Relaxed crystal structures

RbPd2F5 (Imma), relaxed in r2SCAN+rVV10:
{"group": "Imma", "cell": {"a": 6.226, "b": 7.711, "c": 10.506}, "sites": [["Rb", "4e", 0, 0.25, 0.6039], ["Pd", "4a", 0, 0, 0], ["Pd", "4c", 0.25, 0.25, 0.25], ["F", "4e", 0, 0.25, 0.9064], ["F", "16j", 0.2704, 0.0699, 0.1182]]}

KBe2F5 (C2/c), relaxed in r2SCAN+rVV10:
{"group": "C2/c", "cell": {"a": 8.008, "b": 4.314, "c": 11.576, "beta": 95.75}, "sites": [["K", "4a", 0, 0, 0], ["Be", "8f", 0.1654, 0.4031, 0.2974], ["F", "4e", 0, 0.2273, 0.25], ["F", "8f", 0.1606, 0.516, 0.4181], ["F", "8f", 0.1883, 0.6639, 0.2068]]}

KNi2F5 (C2/m), relaxed in r2SCAN+rVV10:
{"group": "C2/m", "cell": {"a": 12.191, "b": 3.041, "c": 5.482, "beta": 104.86}, "sites": [["K", "2c", 0, 0, 0.5], ["Ni", "4i", 0.1634, 0, 0.1131], ["F", "2a", 0, 0, 0], ["F", "4i", 0.3329, 0, 0.1414], ["F", "4i", 0.656, 0, 0.3378]]}

KBe2F5 (C2), relaxed in r2SCAN:
{"group": "C2", "cell": {"a": 8.023, "b": 4.398, "c": 5.895, "beta": 94.97}, "sites": [["K", "2a", 0, 0, 0], ["Be", "4c", 0.1654, 0.4274, 0.5943], ["F", "2b", 0, 0.2603, 0.5], ["F", "4c", 0.1612, 0.5267, 0.8348], ["F", "4c", 0.1891, 0.6932, 0.4239]]}
